Relaxed structures from a DFT study of Mn at the coincidence interface of Cu(111) with Ta-terminated trigonal Ta2N(0001)

They can include metastable forms and reference structures, such as a clean host or a free molecule. Learned potentials proposed many of the starting structures, and made any amorphous part.

A slab (Cu91MnN18Ta36, net moment 4.1 μB), relaxed in r2SCAN with the first 31 atoms held:
146
Lattice="8.849 2.1896 0 -6.3207 6.5687 0 0 0 35.14" pbc="T T F"
N -0.431 1.711 12.709
N 2.533 2.427 12.674
N 5.499 3.151 12.709
N -2.539 3.864 12.709
N 0.419 4.607 12.664
N 3.376 5.342 12.664
N -4.642 6.074 12.674
N -1.684 6.795 12.674
N 1.262 7.536 12.664
Ta 1.276 1.212 13.966
Ta 4.213 1.922 13.966
Ta 7.211 2.633 14.022
Ta -0.839 3.453 14.022
Ta 2.1 4.133 13.972
Ta 5.005 4.83 14.022
Ta -2.961 5.592 13.966
Ta 0.01 6.317 13.972
Ta 2.946 7.035 13.972
Cu 0.289 0.513 16.234
Cu 1.651 2.758 16.191
Cu 4.101 3.126 16.234
Cu 0.535 4.931 16.152
Cu -4.488 5.143 16.191
Cu -1.862 5.087 16.234
Cu 3.038 5.28 16.152
Cu -3.371 7.288 16.15
Cu 1.484 7.273 16.152
Cu -0.956 7.393 16.191
Cu -0.789 2.671 16.403
Cu 6.509 2.981 16.403
Cu 5.657 5.264 16.403
Mn 3.225 7.314 4.369
Ta 8.83 2.198 6.489
Ta 0.841 2.91 6.495
Ta 3.789 3.634 6.494
Ta 6.74 4.37 6.504
Ta -1.266 5.099 6.494
Ta 1.678 5.824 6.473
Ta 4.651 6.541 6.489
Ta -3.379 7.283 6.472
Ta -0.428 8.017 6.495
N -0.427 1.722 7.794
N 2.533 2.416 7.774
N 5.472 3.148 7.781
N -2.501 3.877 7.794
N 0.414 4.606 7.779
N 3.363 5.34 7.772
N -4.639 6.07 7.77
N -1.693 6.808 7.774
N 1.26 7.524 7.773
Ta 1.266 1.21 9.043
Ta 4.213 1.936 9.049
Ta 7.162 2.667 9.043
Ta 2.108 4.127 9.044
Ta 5.056 4.857 9.043
Ta -2.949 5.589 9.042
Ta -0.001 6.316 9.044
Ta 2.948 7.046 9.036
Ta -0.839 3.4 9.068
Ta 0.841 2.904 11.405
Ta 3.797 3.635 11.399
Ta 6.741 4.366 11.419
Ta -1.27 5.098 11.406
Ta 1.686 5.828 11.387
Ta 4.639 6.555 11.397
Ta -3.371 7.287 11.391
Ta -0.421 8.022 11.397
Ta 2.53 8.752 11.397
Cu 2.962 2.171 18.296
Cu 7.943 2.167 18.339
Cu -0.801 4.317 18.339
Cu 1.741 4.352 18.255
Cu 4.237 4.428 18.339
Cu 0.381 6.518 18.255
Cu -4.634 6.57 18.297
Cu -2.118 6.551 18.297
Cu 2.936 6.612 18.257
Cu 0.467 2.125 18.389
Cu 5.411 2.166 18.389
Cu -3.347 4.431 18.39
Cu 6.743 4.368 18.468
Cu 1.685 5.822 20.332
Cu -0.831 1.435 20.44
Cu 1.703 1.438 20.412
Cu 4.199 1.431 20.411
Cu -2.105 3.65 20.44
Cu 0.439 3.634 20.392
Cu 2.953 3.631 20.372
Cu 5.463 3.629 20.439
Cu -3.375 5.842 20.413
Cu -0.847 5.821 20.373
Cu 4.204 5.839 20.392
Cu 0.413 7.997 20.391
Cu 2.949 8.017 20.373
Cu 0.421 5.092 22.439
Cu 2.941 5.086 22.438
Cu 1.686 7.271 22.437
Cu 0.425 0.701 22.472
Cu -0.841 2.9 22.476
Cu 1.684 2.898 22.46
Cu 4.203 2.894 22.473
Cu 6.74 2.891 22.475
Cu -4.639 5.088 22.46
Cu -2.108 5.096 22.473
Cu 5.471 5.089 22.476
Cu -3.374 7.277 22.484
Cu -0.846 7.275 22.461
Cu 0.417 2.166 24.531
Cu 2.941 2.17 24.536
Cu 5.47 2.168 24.531
Cu 8.002 2.162 24.524
Cu -3.375 4.359 24.531
Cu -0.845 4.361 24.524
Cu 1.679 4.359 24.515
Cu 4.203 4.359 24.525
Cu 6.737 4.357 24.532
Cu -4.639 6.544 24.536
Cu 0.418 6.548 24.515
Cu 2.944 6.545 24.515
Cu -2.11 6.55 24.536
Cu -0.851 1.428 26.584
Cu 1.677 1.429 26.59
Cu 4.205 1.432 26.591
Cu -2.112 3.622 26.584
Cu 0.414 3.621 26.581
Cu 2.938 3.622 26.584
Cu 5.467 3.623 26.584
Cu -3.377 5.81 26.591
Cu -0.848 5.812 26.583
Cu 1.677 5.811 26.577
Cu 4.204 5.811 26.582
Cu 0.414 7.999 26.582
Cu 2.942 7.997 26.584
Cu 0.412 0.697 28.628
Cu -0.851 2.888 28.624
Cu 1.676 2.888 28.627
Cu 4.205 2.89 28.627
Cu 6.733 2.889 28.624
Cu -4.643 5.077 28.628
Cu -2.113 5.078 28.627
Cu 0.415 5.078 28.623
Cu 2.941 5.078 28.624
Cu 5.47 5.079 28.625
Cu -3.379 7.267 28.632
Cu -0.849 7.268 28.626
Cu 1.678 7.266 28.624
